Relaxed structures: AuSe6Br2

In AuSe6Br2, one Br atom in 6 was replaced by Cl, Te or I. All runs used one cell of 27 atoms, in which the atoms and the lattice relaxed.

AuSe6Br2 (P-1), relaxed in r2SCAN+D3(BJ):
{"group": "P-1", "cell": {"a": 4.319, "b": 7.753, "c": 8.018, "alpha": 66.76, "beta": 87.32, "gamma": 82.9}, "sites": [["Au", "1a", 0, 0, 0], ["Br", "2i", 0.428, 0.8393, 0.8487], ["Se", "2i", 0.0755, 0.5158, 0.7633], ["Se", "2i", 0.1574, 0.7221, 0.2893], ["Se", "2i", 0.1614, 0.223, 0.4777]]}

AuSe6Br2 (P-1), relaxed in rVV10:
{"group": "P-1", "cell": {"a": 4.309, "b": 7.828, "c": 8.08, "alpha": 112.7, "beta": 90.84, "gamma": 98.99}, "sites": [["Au", "1a", 0, 0, 0], ["Br", "2i", 0.4408, 0.1768, 0.8567], ["Se", "2i", 0.0941, 0.4821, 0.7709], ["Se", "2i", 0.1591, 0.2877, 0.2957], ["Se", "2i", 0.1633, 0.7879, 0.484]]}

Cl substituting for Br in AuSe6Br2 (P-1), 1 in 6, relaxed in r2SCAN+D3(BJ):
27
Lattice="-3.9295 4.7069 -7.206 3.6957 -3.0266 -7.4948 -5.2899 -7.65 0.003" pbc="T T T"
Se -0.918 -1.569 -12.986
Se 0.354 0.411 -12.592
Se -4.311 -2.832 -11.168
Se -0.024 -2.849 -11.241
Se -0.84 1.539 -10.839
Se -1.22 -1.726 -9.477
Se -5.5 -1.706 -9.395
Se 0.047 0.269 -9.094
Se -4.238 0.276 -9.002
Br 0.989 -4.695 -8.6
Br -3.325 -4.683 -8.512
Cl -2.409 3.115 -8.362
Au -0.618 -2.999 -7.394
Au -4.914 -2.979 -7.308
Au -9.196 -2.961 -7.218
Br -3.145 -9.02 -6.339
Br -2.219 -1.302 -6.18
Br -6.508 -1.281 -6.101
Se -1.278 -6.246 -5.692
Se -5.579 -6.242 -5.6
Se -0.016 -4.262 -5.304
Se -4.314 -4.249 -5.223
Se -4.685 -7.515 -3.858
Se -1.201 -3.137 -3.524
Se -5.5 -3.123 -3.45
Se -5.867 -6.383 -2.102
Se -4.592 -4.4 -1.715

Cl substituting for Br in AuSe6Br2 (P-1), 1 in 6, relaxed in rVV10:
27
Lattice="-3.4483 4.637 -7.1097 3.9625 -2.9464 -7.7639 -5.4347 -7.8006 0.2626" pbc="T T T"
Se -0.418 -1.629 -13.156
Se 0.954 0.361 -12.702
Se 0.459 -2.932 -11.328
Se -3.81 -3.008 -11.049
Se -0.29 1.612 -10.985
Se -0.785 -1.693 -9.599
Se -5.035 -1.758 -9.31
Se 0.577 0.32 -9.158
Se -3.664 0.228 -8.851
Br 1.331 -4.798 -8.671
Br -2.97 -4.877 -8.374
Cl -1.867 2.938 -8.277
Au -0.322 -3.015 -7.452
Au -4.61 -3.097 -7.166
Au -3.416 4.605 -7.126
Br -3.071 -9.008 -6.333
Br -1.974 -1.242 -6.224
Br -6.246 -1.317 -5.948
Se -1.239 -6.328 -5.755
Se -5.52 -6.429 -5.458
Se 0.132 -4.337 -5.302
Se -4.156 -4.419 -5.018
Se -4.64 -7.721 -3.634
Se -1.091 -3.094 -3.553
Se -5.387 -3.186 -3.274
Se -5.863 -6.485 -1.898
Se -4.493 -4.485 -1.455

Te substituting for Br in AuSe6Br2 (P-1), 1 in 6, relaxed in r2SCAN+D3(BJ):
27
Lattice="-3.9843 4.7396 -7.1024 3.9499 -3.1508 -7.5367 -5.238 -7.5301 0.0438" pbc="T T T"
Br -2.655 -3.968 -13.358
Se -0.914 -1.853 -12.967
Se 0.655 0.19 -12.704
Se 0.076 -2.858 -11.13
Se -0.5 1.432 -10.973
Se -4.333 -2.685 -10.91
Se -1.048 -1.651 -9.409
Se -5.557 -1.703 -9.154
Se 0.409 0.317 -9.148
Br -2.879 -4.866 -8.721
Se -4.021 0.962 -8.681
Br 1.084 -4.62 -8.369
Te -2.24 2.879 -8.238
Au -5.016 -3.099 -7.271
Au -0.532 -2.989 -7.317
Au -9.116 -2.849 -7.106
Br -2.809 -9.054 -6.439
Br -2.141 -1.35 -6.294
Se -1.286 -6.241 -5.599
Se -5.463 -6.26 -5.541
Se -4.239 -4.224 -5.258
Se -0.039 -4.261 -5.173
Se -4.446 -7.504 -3.843
Se -1.208 -3.06 -3.464
Se -5.437 -3.098 -3.433
Se -5.679 -6.392 -2.114
Se -4.48 -4.369 -1.719

Te substituting for Br in AuSe6Br2 (P-1), 1 in 6, relaxed in rVV10:
27
Lattice="-3.6637 4.6914 -7.1054 4.0878 -3.0496 -7.7493 -5.3564 -7.6366 0.2245" pbc="T T T"
Br -2.401 -4.074 -13.494
Se -0.591 -1.774 -13.121
Se 0.977 0.226 -12.812
Se 0.349 -2.857 -11.215
Se -0.253 1.597 -11.147
Se -3.979 -2.845 -11
Se -0.855 -1.586 -9.513
Se -5.228 -1.735 -9.255
Se 0.628 0.448 -9.244
Br -2.7 -4.872 -8.706
Se -3.668 0.759 -8.695
Br 1.32 -4.701 -8.524
Te -1.815 2.756 -8.221
Au -0.373 -2.953 -7.381
Au -4.808 -3.107 -7.237
Au -8.906 -3.025 -6.932
Br -2.876 -8.976 -6.502
Br -2.104 -1.248 -6.268
Se -1.237 -6.264 -5.733
Se -5.492 -6.383 -5.461
Se 0.07 -4.272 -5.217
Se -4.144 -4.33 -5.143
Se -4.408 -7.668 -3.715
Se -1.146 -3.014 -3.479
Se -5.358 -3.136 -3.309
Se -5.668 -6.469 -1.983
Se -4.388 -4.424 -1.515

I substituting for Br in AuSe6Br2 (P-1), 1 in 6, relaxed in r2SCAN+D3(BJ):
27
Lattice="-3.9486 4.7027 -7.2047 3.7335 -3.0957 -7.5476 -5.3173 -7.6988 -0.0338" pbc="T T T"
Se -0.922 -1.664 -13.05
Se 0.363 0.326 -12.686
Se 0.004 -2.936 -11.327
Se -4.338 -2.896 -11.205
Se -0.789 1.471 -10.887
Se -1.166 -1.799 -9.545
Se -5.525 -1.774 -9.433
Se 0.123 0.171 -9.164
Se -4.258 0.225 -9.056
Br 0.99 -4.767 -8.643
Br -3.302 -4.725 -8.539
I -2.303 2.912 -8.418
Au 3.704 -3.07 -7.533
Au -0.605 -3.065 -7.447
Au -4.917 -3.018 -7.333
Br -3.207 -9.07 -6.354
Br -2.187 -1.345 -6.262
Br -6.537 -1.311 -6.131
Se -1.296 -6.322 -5.735
Se -5.626 -6.261 -5.623
Se -0.026 -4.331 -5.353
Se -4.344 -4.284 -5.237
Se -4.728 -7.555 -3.893
Se -1.215 -3.202 -3.592
Se -5.533 -3.15 -3.472
Se -5.912 -6.415 -2.119
Se -4.635 -4.432 -1.734

I substituting for Br in AuSe6Br2 (P-1), 1 in 6, relaxed in rVV10:
27
Lattice="-3.6048 4.6715 -7.1437 3.9573 -3.0474 -7.7664 -5.4091 -7.8026 0.1694" pbc="T T T"
Se -0.583 -1.72 -13.209
Se 0.82 0.284 -12.798
Se 0.355 -2.983 -11.399
Se -3.954 -3.025 -11.139
Se -0.351 1.539 -11.03
Se -0.846 -1.745 -9.634
Se -5.194 -1.826 -9.368
Se 0.562 0.243 -9.218
Se -3.852 0.201 -8.943
Br 1.285 -4.862 -8.717
Br -2.967 -4.925 -8.513
I -1.914 2.828 -8.348
Au -1.476 -10.818 -7.588
Au -0.393 -3.072 -7.499
Au -4.657 -3.099 -7.227
Br -3.12 -9.061 -6.392
Br -2.033 -1.253 -6.285
Br -6.381 -1.28 -5.964
Se -1.258 -6.39 -5.797
Se -5.559 -6.412 -5.523
Se 0.089 -4.38 -5.359
Se -4.173 -4.413 -5.096
Se -4.664 -7.726 -3.722
Se -1.142 -3.157 -3.607
Se -5.407 -3.181 -3.344
Se -5.877 -6.464 -1.975
Se -4.498 -4.473 -1.53
